Relaxed point defects in MgNa2Nb4O8 (P2/m)

Each is one defect in a periodic cell, named by the atoms that it adds and removes. Nearby atoms may have rearranged, and its site needn't be the most stable one. Unless it was free, the lattice is the bulk crystal's, which may come from another functional.

O in place of one Mg atom (Mg5Na12Nb24O49, charge -2), loosely relaxed in r2SCAN:
90
Lattice="-10.1348 0 0.0108 -5.0674 8.8322 0.0054 0.1281 0 -11.0545" pbc="T T T"
Mg -5.075 5.965 -10.953
O -5.77 1.469 -9.787
O -10.848 4.406 -9.77
O -5.783 4.408 -9.765
O -10.839 7.345 -9.777
O -10.895 1.523 -9.693
O -8.47 2.929 -9.686
O -3.404 2.951 -9.672
O -8.457 5.874 -9.677
O -5.832 7.288 -9.671
O -8.469 8.827 -9.689
O -3.404 5.846 -9.602
O -13.465 8.82 -9.591
Nb -6.701 8.83 -8.46
Nb -9.236 1.449 -8.372
Nb -4.157 1.467 -8.366
Nb -6.721 2.932 -8.431
Nb -1.651 2.948 -8.422
Nb -9.236 4.403 -8.36
Nb -11.785 5.883 -8.412
Nb -6.723 5.876 -8.391
Nb -9.225 7.354 -8.361
Nb -4.165 7.367 -8.357
Nb -11.779 8.823 -8.413
Nb -4.172 4.409 -8.328
O -5.871 1.469 -7.074
O -0.811 1.466 -7.086
O -10.944 4.419 -7.061
O -10.936 7.357 -7.064
O -5.88 7.367 -7.061
O -8.369 8.828 -7.058
O -8.383 2.931 -7.05
O -3.317 2.937 -7.035
O -5.888 4.399 -7.05
O -8.392 5.878 -7.033
O -3.314 5.894 -7.022
O -13.441 8.831 -7.024
Na -5.02 0.01 -5.537
Na 0.058 0.011 -5.525
Na -7.54 1.493 -5.529
Na -2.482 1.482 -5.545
Na -10.084 2.957 -5.537
Na -5.016 2.958 -5.527
Na -7.542 4.437 -5.522
Na -2.484 4.431 -5.524
Na -10.087 5.904 -5.528
Na -5.008 5.917 -5.493
Na -12.624 7.379 -5.489
Na -7.553 7.372 -5.528
O -6.719 0.037 -3.999
O -1.659 0.037 -4.036
O -9.222 1.518 -3.999
O -4.168 1.5 -4.002
O -11.788 2.968 -4.017
O -6.698 2.997 -4.011
O -4.157 4.432 -3.976
O -9.203 4.464 -3.999
O -11.766 5.911 -4.006
O -6.704 5.936 -3.982
O -9.233 7.381 -3.988
O -14.282 7.393 -3.887
Nb -3.343 0.034 -2.66
Nb -10.942 1.508 -2.697
Nb -5.869 1.507 -2.698
Nb -8.37 3.009 -2.652
Nb -10.905 4.43 -2.706
Nb -5.845 4.458 -2.672
Nb -10.941 7.381 -2.679
Nb -5.902 7.446 -2.66
Nb -8.391 0.102 -2.603
Nb -3.317 2.954 -2.635
Nb -13.406 5.865 -2.569
Nb -8.375 5.927 -2.618
O -1.702 0.072 -1.463
O -6.629 0.046 -1.375
O -9.258 1.635 -1.387
O -11.691 2.965 -1.377
O -6.626 2.983 -1.373
O -11.62 5.853 -1.376
O -4.258 1.489 -1.287
O -4.234 4.344 -1.283
O -9.295 4.443 -1.296
O -6.63 5.941 -1.349
O -9.326 7.385 -1.268
O -14.647 8.007 -1.152
O -13.828 6.818 -0.785
Mg -10.16 2.746 0.009
Mg -5.07 2.961 0.003
Mg -10.125 5.843 0.011
Mg -10.151 8.83 0.003

O in place of one Mg atom (Mg5Na12Nb24O49, charge -4), loosely relaxed in r2SCAN:
90
Lattice="-10.1348 0 0.0108 -5.0674 8.8322 0.0054 0.1281 0 -11.0545" pbc="T T T"
O -5.767 1.472 -9.776
O -10.84 4.408 -9.771
O -10.824 7.348 -9.774
O -10.892 1.525 -9.685
O -8.469 2.926 -9.677
O -3.404 2.954 -9.676
O -5.798 4.387 -9.72
O -8.453 5.872 -9.677
O -8.458 8.828 -9.685
O -3.406 5.888 -9.627
O -5.818 7.293 -9.639
O -13.466 8.82 -9.582
Nb -9.231 1.453 -8.363
Nb -4.159 1.472 -8.368
Nb -6.715 2.931 -8.422
Nb -1.648 2.952 -8.424
Nb -9.232 4.4 -8.361
Nb -11.777 5.891 -8.425
Nb -6.707 5.87 -8.406
Nb -9.221 7.354 -8.363
Nb -11.769 8.826 -8.412
Nb -6.696 8.83 -8.45
Nb -4.175 4.423 -8.347
Nb -4.163 7.372 -8.335
O -5.87 1.467 -7.068
O -0.808 1.465 -7.082
O -10.943 4.418 -7.069
O -5.879 4.407 -7.052
O -10.933 7.352 -7.068
O -8.369 8.828 -7.061
O -8.367 0 -7.017
O -8.378 2.927 -7.043
O -3.32 2.947 -7.048
O -8.381 5.872 -7.043
O -3.307 5.896 -7.026
O -5.875 7.365 -7.049
Na -2.501 1.486 -5.552
Na -5.037 0.001 -5.533
Na -7.56 1.46 -5.456
Na -10.073 2.925 -5.522
Na -5.037 2.968 -5.519
Na -7.525 4.423 -5.512
Na -2.494 4.421 -5.523
Na -10.076 5.876 -5.534
Na -7.548 7.357 -5.523
Na -10.052 0.009 -5.427
Na -5 5.931 -5.442
Na -12.635 7.386 -5.429
O -1.705 0.048 -4.083
O -4.228 1.521 -4.054
O -1.66 2.941 -4.081
O -11.74 5.872 -4.06
O -9.243 7.349 -4.062
O -6.708 0.009 -3.99
O -9.231 1.499 -3.965
O -6.71 2.979 -4.009
O -9.175 4.409 -4.037
O -4.181 4.421 -4.005
O -6.705 5.906 -4.003
O -14.297 7.393 -3.771
Nb -10.87 4.374 -2.755
Nb -3.421 0.051 -2.741
Nb -5.919 1.484 -2.7
Nb -0.838 1.49 -2.72
Nb -3.334 2.962 -2.657
Nb -5.853 4.472 -2.654
Nb -10.92 7.352 -2.711
Nb -8.372 2.938 -2.647
Nb -13.331 5.836 -2.574
Nb -8.368 5.898 -2.647
Nb -5.994 7.495 -2.619
Nb -13.57 8.683 -2.201
O -1.931 0.174 -1.508
O -11.708 2.961 -1.391
O -6.639 2.975 -1.357
O -11.474 5.744 -1.432
O -6.56 0.021 -1.332
O -4.296 1.508 -1.303
O -9.3 1.629 -1.335
O -9.269 4.393 -1.306
O -4.23 4.381 -1.257
O -6.676 5.925 -1.331
O -9.314 7.366 -1.287
O -13.354 6.967 -1
O -5.003 8.111 -1.012
Mg -4.88 6.39 -0.095
Mg -5.025 0.007 -0.042
Mg -10.194 2.759 -0.018
Mg -5.093 3.033 -0.022
Mg -10.066 5.832 -0.039

O in place of one Mg atom (Mg5Na12Nb24O49, charge -3, atomic moments summing to 0.9 μB), loosely relaxed in r2SCAN:
90
Lattice="-10.1348 0 0.0108 -5.0674 8.8322 0.0054 0.1281 0 -11.0545" pbc="T T T"
Mg -10.01 2.835 -10.997
O -5.754 1.473 -9.772
O -10.829 4.412 -9.758
O -10.816 7.353 -9.769
O -3.379 -0.001 -9.68
O -10.875 1.536 -9.683
O -3.39 2.952 -9.673
O -5.773 4.408 -9.746
O -8.453 5.876 -9.67
O -5.794 7.302 -9.693
O -8.385 -0.001 -9.594
O -8.447 2.946 -9.648
O -3.385 5.881 -9.646
Nb -1.611 0.002 -8.462
Nb -9.22 1.455 -8.358
Nb -4.144 1.474 -8.357
Nb -6.702 2.938 -8.417
Nb -1.636 2.952 -8.411
Nb -11.77 5.891 -8.416
Nb -6.696 5.88 -8.416
Nb -9.208 7.358 -8.353
Nb -4.148 7.375 -8.358
Nb -11.762 8.831 -8.408
Nb -9.221 4.409 -8.34
Nb -4.159 4.424 -8.349
O -5.86 1.47 -7.063
O -0.795 1.461 -7.071
O -10.935 4.419 -7.05
O -5.869 4.409 -7.059
O -10.924 7.356 -7.061
O -5.861 7.367 -7.068
O -8.349 8.831 -7.053
O -8.373 2.922 -7.032
O -3.307 2.947 -7.036
O -8.367 5.883 -7.036
O -3.3 5.893 -7.036
O -13.429 8.829 -7.013
Na -5.021 0.002 -5.534
Na -7.564 1.455 -5.473
Na -2.478 1.485 -5.522
Na -10.081 2.897 -5.481
Na -5.024 2.958 -5.519
Na -7.563 4.385 -5.537
Na -2.48 4.409 -5.509
Na -10.079 5.869 -5.521
Na -5.006 5.892 -5.491
Na -12.624 7.354 -5.472
Na -7.536 7.37 -5.516
Na -15.132 8.828 -5.435
O -6.778 5.807 -4.07
O -1.674 0.079 -4.001
O -4.184 1.505 -4.024
O -6.721 2.945 -4.017
O -1.655 2.936 -3.992
O -9.234 4.38 -4.007
O -4.154 4.409 -3.987
O -11.775 5.866 -4.01
O -9.248 7.34 -4.04
O -11.774 8.824 -3.983
O -9.233 1.445 -3.857
O -14.289 7.345 -3.872
Nb -3.391 0.002 -2.692
Nb -5.866 1.491 -2.696
Nb -10.922 4.383 -2.691
Nb -5.869 4.435 -2.69
Nb -10.913 7.332 -2.701
Nb -6.028 7.262 -2.702
Nb -0.842 1.482 -2.556
Nb -8.374 2.961 -2.604
Nb -3.325 2.95 -2.623
Nb -13.419 5.873 -2.565
Nb -8.412 5.851 -2.644
Nb -13.317 8.773 -2.416
O -4.991 8.71 -1.871
O -6.618 2.974 -1.365
O -11.603 5.819 -1.379
O -7.07 8.797 -1.367
O -6.522 0.01 -1.335
O -4.28 1.501 -1.283
O -11.725 2.951 -1.322
O -9.309 4.44 -1.27
O -4.249 4.4 -1.26
O -6.679 5.854 -1.329
O -9.343 7.338 -1.29
O -9.145 1.776 -1.214
O -13.741 7.125 -1.069
Mg -4.995 0.007 -0.009
Mg -5.084 3.013 -0.004
Mg -10.117 5.862 -0.005
Mg -4.983 6.172 -0.049

O in place of one Nb atom (Mg6Na12Nb23O49, charge -1), loosely relaxed in r2SCAN:
90
Lattice="-10.1348 0 0.0108 -5.0674 8.8322 0.0054 0.1281 0 -11.0545" pbc="T T T"
Mg -6.509 0 -10.263
O -5.831 1.867 -9.865
O -10.895 6.966 -9.857
O -10.848 1.444 -9.768
O -10.81 4.292 -9.753
O -5.737 4.54 -9.761
O -5.779 7.383 -9.771
O -8.495 0 -9.705
O -3.373 2.975 -9.688
O -8.442 5.853 -9.679
O -3.354 5.988 -9.651
O -8.424 8.829 -9.653
O -8.423 2.843 -9.643
Nb -1.658 2.891 -8.459
Nb -6.721 5.939 -8.454
O -5.537 0.002 -8.44
Nb -4.259 1.508 -8.413
Nb -6.595 3.06 -8.427
Nb -9.184 4.351 -8.369
Nb -4.116 4.478 -8.376
Nb -11.666 5.773 -8.42
Nb -9.326 7.323 -8.406
Nb -6.791 8.831 -8.445
Nb -9.261 1.401 -8.334
Nb -4.192 7.429 -8.339
O -0.833 1.445 -7.115
O -8.355 2.883 -7.071
O -3.301 2.958 -7.094
O -10.908 4.287 -7.11
O -5.836 4.545 -7.115
O -13.421 5.946 -7.064
O -8.368 5.869 -7.091
O -5.899 7.382 -7.111
O -8.403 8.828 -7.056
O -8.52 0 -7.018
O -5.861 1.882 -7.016
O -10.922 6.951 -7.011
Na -5.181 0.001 -5.78
Na 0.019 0.001 -5.495
Na -7.514 1.448 -5.55
Na -2.529 1.454 -5.541
Na -10.053 2.893 -5.521
Na -4.94 3.022 -5.463
Na -12.567 4.445 -5.539
Na -7.499 4.385 -5.544
Na -10.007 5.808 -5.459
Na -4.984 5.939 -5.526
Na -12.581 7.383 -5.542
Na -7.595 7.374 -5.534
O -6.698 0.001 -3.955
O -1.651 0 -3.996
O -9.194 1.464 -3.956
O -4.147 1.46 -3.962
O -11.755 2.944 -4.016
O -6.69 2.931 -3.982
O -9.181 4.381 -3.972
O -4.112 4.449 -3.979
O -11.758 5.902 -3.977
O -6.688 5.887 -4.018
O -14.259 7.368 -3.951
O -9.214 7.37 -3.955
Nb -10.917 1.47 -2.686
Nb -5.834 1.467 -2.651
Nb -10.905 4.411 -2.687
Nb -5.834 4.416 -2.693
Nb -5.847 7.36 -2.691
Nb -8.368 -0.001 -2.598
Nb -8.346 2.931 -2.606
Nb -3.28 2.95 -2.646
Nb -13.414 5.897 -2.601
Nb -8.349 5.878 -2.639
Nb -10.901 7.363 -2.646
Nb -8.38 8.831 -2.585
O -4.168 1.541 -1.352
O -11.674 2.943 -1.367
O -6.599 2.964 -1.37
O -11.666 5.868 -1.364
O -6.605 5.888 -1.375
O -6.618 8.831 -1.365
O -6.671 0 -1.298
O -9.284 4.397 -1.264
O -4.214 4.434 -1.268
O -9.235 7.291 -1.346
O -4.24 7.365 -1.255
O -9.309 1.469 -1.249
Mg -4.94 2.903 -0.074
Mg -10.009 5.929 -0.069
Mg -0.06 0 -0.009
Mg -10.113 2.929 0.005
Mg -5.042 5.902 -0.002

O in place of one Nb atom (Mg6Na12Nb23O49, charge -3, atomic moments summing to 1.7 μB), loosely relaxed in r2SCAN:
90
Lattice="-10.1348 0 0.0108 -5.0674 8.8322 0.0054 0.1281 0 -11.0545" pbc="T T T"
Mg -10.001 2.927 -11.019
Mg -4.931 5.904 -11.025
Mg -4.994 8.831 -11.027
Mg -6.52 0 -10.181
O -5.814 1.836 -9.884
O -10.882 6.996 -9.881
O -10.836 1.451 -9.789
O -10.816 4.319 -9.782
O -5.745 4.513 -9.79
O -5.768 7.378 -9.79
O -13.545 8.831 -9.757
O -8.445 2.91 -9.684
O -3.368 2.968 -9.691
O -8.439 5.862 -9.683
O -3.376 5.918 -9.692
O -3.348 0 -9.646
Nb -1.64 2.903 -8.452
O -5.53 0 -8.407
Nb -1.699 0.001 -8.441
Nb -4.262 1.513 -8.399
Nb -6.669 3.014 -8.421
Nb -9.206 4.376 -8.368
Nb -4.136 4.454 -8.373
Nb -11.738 5.823 -8.415
Nb -6.709 5.927 -8.447
Nb -9.331 7.321 -8.394
Nb -9.197 1.423 -8.349
Nb -14.259 7.406 -8.343
O -0.818 1.447 -7.092
O -3.29 2.958 -7.08
O -10.917 4.304 -7.083
O -5.845 4.53 -7.087
O -8.359 5.871 -7.076
O -5.884 7.382 -7.093
O -5.819 1.873 -6.967
O -8.376 2.933 -7.04
O -3.307 5.896 -7.044
O -10.886 6.959 -6.959
O -13.559 8.831 -6.992
O -8.39 8.831 -7.039
Na -10.265 8.831 -5.82
Na -7.506 1.451 -5.592
Na -2.522 1.455 -5.559
Na -12.563 4.447 -5.553
Na -7.495 4.384 -5.559
Na -12.573 7.379 -5.585
Na -7.59 7.375 -5.554
Na -10.061 2.885 -5.543
Na -4.927 3.046 -5.473
Na -9.995 5.784 -5.467
Na -4.992 5.947 -5.548
Na -5.042 8.831 -5.522
O -6.698 0 -3.955
O -1.652 0 -3.995
O -9.195 1.465 -3.956
O -4.144 1.46 -3.958
O -11.761 2.944 -4.012
O -6.692 2.93 -3.98
O -9.182 4.379 -3.97
O -4.114 4.451 -3.976
O -11.76 5.902 -3.973
O -6.692 5.888 -4.016
O -14.261 7.366 -3.951
O -9.211 7.368 -3.952
Nb -10.92 1.47 -2.687
Nb -5.834 1.464 -2.651
Nb -10.907 4.41 -2.689
Nb -5.839 4.416 -2.695
Nb -5.851 7.359 -2.693
Nb -8.351 2.933 -2.607
Nb -3.288 2.949 -2.645
Nb -13.419 5.896 -2.602
Nb -8.353 5.878 -2.638
Nb -10.902 7.365 -2.646
Nb -13.436 8.831 -2.596
Nb -8.384 8.829 -2.583
O -4.172 1.547 -1.352
O -11.679 2.944 -1.373
O -6.604 2.963 -1.377
O -11.672 5.868 -1.372
O -6.609 5.887 -1.379
O -6.615 8.831 -1.368
O -6.674 0 -1.31
O -9.313 1.473 -1.264
O -9.289 4.399 -1.274
O -4.22 4.432 -1.279
O -9.239 7.283 -1.346
O -4.245 7.361 -1.268
Mg -4.955 2.923 -0.038
Mg -10.025 5.908 -0.033

O in place of one Nb atom (Mg6Na12Nb23O49, charge -5), loosely relaxed in r2SCAN:
90
Lattice="-10.1348 0 0.0108 -5.0674 8.8322 0.0054 0.1281 0 -11.0545" pbc="T T T"
Mg -10.006 2.921 -10.997
Mg -4.938 5.908 -11.004
Mg -4.999 8.83 -10.998
Mg -6.541 0.001 -10.085
O -5.799 1.808 -9.901
O -10.87 7.025 -9.9
O -10.838 1.456 -9.811
O -10.815 4.333 -9.821
O -5.747 4.498 -9.829
O -5.773 7.372 -9.81
O -13.538 8.829 -9.803
O -8.46 2.947 -9.706
O -3.361 2.965 -9.696
O -8.432 5.865 -9.688
O -3.391 5.88 -9.715
O -3.339 0.001 -9.635
O -5.514 0 -8.37
Nb -1.678 0.001 -8.428
Nb -9.158 1.437 -8.355
Nb -4.261 1.522 -8.388
Nb -1.627 2.916 -8.445
Nb -6.721 2.985 -8.417
Nb -9.224 4.39 -8.366
Nb -4.155 4.442 -8.372
Nb -11.791 5.851 -8.412
Nb -6.696 5.912 -8.44
Nb -9.333 7.312 -8.383
Nb -14.221 7.389 -8.351
O -0.819 1.452 -7.062
O -3.284 2.961 -7.065
O -8.354 5.869 -7.06
O -5.887 7.377 -7.066
O -3.313 0.001 -7.028
O -8.396 2.962 -7.021
O -10.919 4.308 -7.047
O -5.849 4.526 -7.049
O -3.329 5.868 -7.023
O -13.533 8.829 -6.972
O -5.794 1.865 -6.932
O -10.864 6.967 -6.922
Na -10.276 8.831 -5.85
Na -7.503 1.455 -5.629
Na -2.525 1.458 -5.57
Na -10.063 2.876 -5.557
Na -12.562 4.448 -5.566
Na -7.495 4.383 -5.572
Na -4.995 5.956 -5.562
Na -12.57 7.375 -5.619
Na -7.594 7.371 -5.567
Na -5.038 8.829 -5.551
Na -4.924 3.068 -5.485
Na -9.992 5.763 -5.477
O -6.696 0.002 -3.961
O -1.652 0 -3.999
O -9.193 1.467 -3.962
O -4.139 1.465 -3.957
O -11.761 2.945 -4.013
O -6.691 2.932 -3.981
O -9.18 4.378 -3.971
O -4.112 4.452 -3.977
O -11.76 5.901 -3.975
O -6.694 5.887 -4.018
O -14.26 7.365 -3.956
O -9.208 7.369 -3.952
Nb -10.918 1.469 -2.691
Nb -5.835 1.464 -2.654
Nb -10.906 4.41 -2.691
Nb -5.839 4.416 -2.697
Nb -5.852 7.359 -2.696
Nb -8.37 0 -2.606
Nb -8.352 2.932 -2.611
Nb -3.288 2.95 -2.645
Nb -13.421 5.894 -2.606
Nb -8.356 5.878 -2.639
Nb -10.902 7.365 -2.648
Nb -8.383 8.83 -2.583
O -1.544 -0.001 -1.376
O -4.173 1.551 -1.354
O -11.677 2.943 -1.378
O -6.605 2.964 -1.383
O -11.673 5.866 -1.379
O -6.609 5.887 -1.385
O -6.676 0.001 -1.327
O -9.314 1.479 -1.273
O -9.287 4.401 -1.284
O -4.221 4.43 -1.289
O -9.239 7.279 -1.348
O -4.248 7.356 -1.278
Mg -4.965 2.939 -0.009
Mg -10.036 5.892 -0.004

O in place of one Nb atom (Mg6Na12Nb23O49, charge -2, atomic moments summing to 0.8 μB), loosely relaxed in r2SCAN:
90
Lattice="-10.1348 0 0.0108 -5.0674 8.8322 0.0054 0.1281 0 -11.0545" pbc="T T T"
Mg 0.074 -0.001 -11.046
Mg -9.994 2.93 -11.036
Mg -4.923 5.902 -11.039
Mg -6.508 0 -10.219
O -5.817 1.851 -9.873
O -10.889 6.978 -9.867
O -10.838 1.451 -9.779
O -10.818 4.307 -9.768
O -5.745 4.521 -9.774
O -5.778 7.377 -9.785
O -8.436 2.893 -9.672
O -3.373 2.972 -9.687
O -8.442 5.859 -9.68
O -3.364 5.953 -9.67
O -13.548 8.827 -9.712
O -8.42 8.831 -9.645
Nb -1.651 2.895 -8.456
Nb -6.716 5.927 -8.451
Nb -1.709 0 -8.446
Nb -4.26 1.509 -8.404
Nb -6.649 3.024 -8.422
Nb -9.199 4.367 -8.369
Nb -4.132 4.467 -8.373
Nb -11.702 5.792 -8.417
Nb -9.328 7.323 -8.4
O -10.606 8.831 -8.415
Nb -9.217 1.416 -8.345
Nb -4.168 7.424 -8.348
O -0.82 1.45 -7.106
O -3.296 2.958 -7.088
O -10.917 4.295 -7.099
O -5.846 4.531 -7.103
O -8.364 5.872 -7.085
O -5.896 7.379 -7.099
O -5.83 1.879 -6.989
O -8.366 2.923 -7.049
O -13.429 5.921 -7.049
O -10.903 6.948 -6.984
O -13.562 8.828 -7.024
O -8.395 8.83 -7.048
Na -10.256 8.83 -5.799
Na -7.509 1.454 -5.576
Na -2.523 1.454 -5.551
Na -12.576 7.379 -5.567
Na -10.058 2.891 -5.533
Na -4.931 3.034 -5.466
Na -12.566 4.446 -5.546
Na -7.496 4.388 -5.55
Na -9.999 5.795 -5.461
Na -4.99 5.941 -5.54
Na -7.593 7.376 -5.543
Na -5.039 8.831 -5.51
O -6.698 0.001 -3.957
O -1.65 0 -3.996
O -9.194 1.465 -3.958
O -4.145 1.459 -3.96
O -11.758 2.945 -4.013
O -6.691 2.931 -3.98
O -9.181 4.38 -3.97
O -4.113 4.451 -3.977
O -11.759 5.902 -3.975
O -6.69 5.889 -4.017
O -14.26 7.366 -3.953
O -9.213 7.369 -3.954
Nb -10.918 1.47 -2.686
Nb -5.834 1.464 -2.651
Nb -10.906 4.411 -2.688
Nb -5.836 4.417 -2.693
Nb -5.849 7.359 -2.691
Nb -8.35 2.932 -2.606
Nb -3.285 2.95 -2.645
Nb -13.418 5.897 -2.601
Nb -8.351 5.878 -2.638
Nb -10.902 7.364 -2.645
Nb -13.436 8.831 -2.595
Nb -8.382 8.83 -2.583
O -1.548 -0.001 -1.371
O -4.17 1.544 -1.351
O -11.677 2.944 -1.371
O -6.601 2.963 -1.374
O -11.67 5.869 -1.368
O -6.607 5.888 -1.377
O -6.673 0 -1.301
O -9.311 1.469 -1.255
O -9.288 4.399 -1.268
O -4.218 4.433 -1.273
O -9.237 7.287 -1.345
O -4.243 7.363 -1.259
Mg -4.951 2.915 -0.056
Mg -10.02 5.916 -0.05

O in place of one Nb atom (Mg6Na12Nb23O49, charge -4, atomic moments summing to 0.8 μB), loosely relaxed in r2SCAN:
90
Lattice="-10.1348 0 0.0108 -5.0674 8.8322 0.0054 0.1281 0 -11.0545" pbc="T T T"
Mg -10.007 2.926 -11.007
Mg -4.936 5.905 -11.012
Mg -4.994 8.83 -11.008
Mg -6.53 0.001 -10.109
O -5.802 1.817 -9.89
O -10.874 7.015 -9.886
O -10.837 1.456 -9.803
O -10.82 4.331 -9.804
O -5.748 4.501 -9.809
O -5.774 7.372 -9.807
O -13.54 8.827 -9.766
O -8.456 2.938 -9.701
O -3.365 2.966 -9.693
O -8.436 5.866 -9.685
O -3.386 5.898 -9.704
O -3.345 0.001 -9.633
O -5.523 0 -8.371
Nb -1.682 0 -8.433
Nb -9.171 1.434 -8.354
Nb -4.262 1.52 -8.39
Nb -1.635 2.909 -8.449
Nb -6.709 2.99 -8.418
Nb -9.218 4.386 -8.368
Nb -4.15 4.444 -8.372
Nb -11.768 5.835 -8.412
Nb -6.701 5.916 -8.445
Nb -9.331 7.315 -8.385
Nb -14.245 7.399 -8.348
O -0.815 1.454 -7.078
O -3.286 2.959 -7.072
O -10.921 4.305 -7.066
O -5.851 4.525 -7.072
O -8.355 5.871 -7.069
O -5.887 7.376 -7.075
O -3.312 0 -7.035
O -8.391 2.955 -7.027
O -3.32 5.88 -7.034
O -13.533 8.828 -7.004
O -5.802 1.872 -6.945
O -10.873 6.957 -6.937
Na -10.271 8.831 -5.842
Na -7.504 1.452 -5.619
Na -2.521 1.457 -5.565
Na -10.064 2.881 -5.552
Na -12.562 4.449 -5.562
Na -7.494 4.383 -5.567
Na -4.995 5.951 -5.558
Na -12.571 7.378 -5.609
Na -7.591 7.373 -5.561
Na -4.924 3.061 -5.48
Na -9.992 5.769 -5.473
Na -5.033 8.83 -5.548
O -6.697 0.001 -3.959
O -1.649 0 -3.997
O -9.194 1.466 -3.961
O -4.141 1.462 -3.957
O -11.761 2.946 -4.011
O -6.692 2.931 -3.98
O -9.181 4.378 -3.969
O -4.113 4.452 -3.975
O -11.76 5.901 -3.974
O -6.694 5.888 -4.016
O -14.26 7.366 -3.955
O -9.209 7.368 -3.951
Nb -10.917 1.469 -2.69
Nb -5.835 1.465 -2.653
Nb -10.907 4.411 -2.69
Nb -5.839 4.416 -2.696
Nb -5.849 7.359 -2.695
Nb -8.368 -0.001 -2.605
Nb -8.352 2.932 -2.609
Nb -3.289 2.95 -2.645
Nb -13.42 5.896 -2.604
Nb -8.356 5.877 -2.638
Nb -10.902 7.365 -2.648
Nb -8.382 8.829 -2.584
O -4.173 1.549 -1.354
O -11.678 2.943 -1.378
O -6.605 2.963 -1.38
O -11.673 5.868 -1.375
O -6.609 5.887 -1.384
O -6.612 8.831 -1.371
O -6.676 0 -1.323
O -9.312 1.474 -1.27
O -9.289 4.4 -1.28
O -4.221 4.431 -1.285
O -9.24 7.282 -1.347
O -4.244 7.359 -1.275
Mg -4.964 2.932 -0.02
Mg -10.035 5.899 -0.014
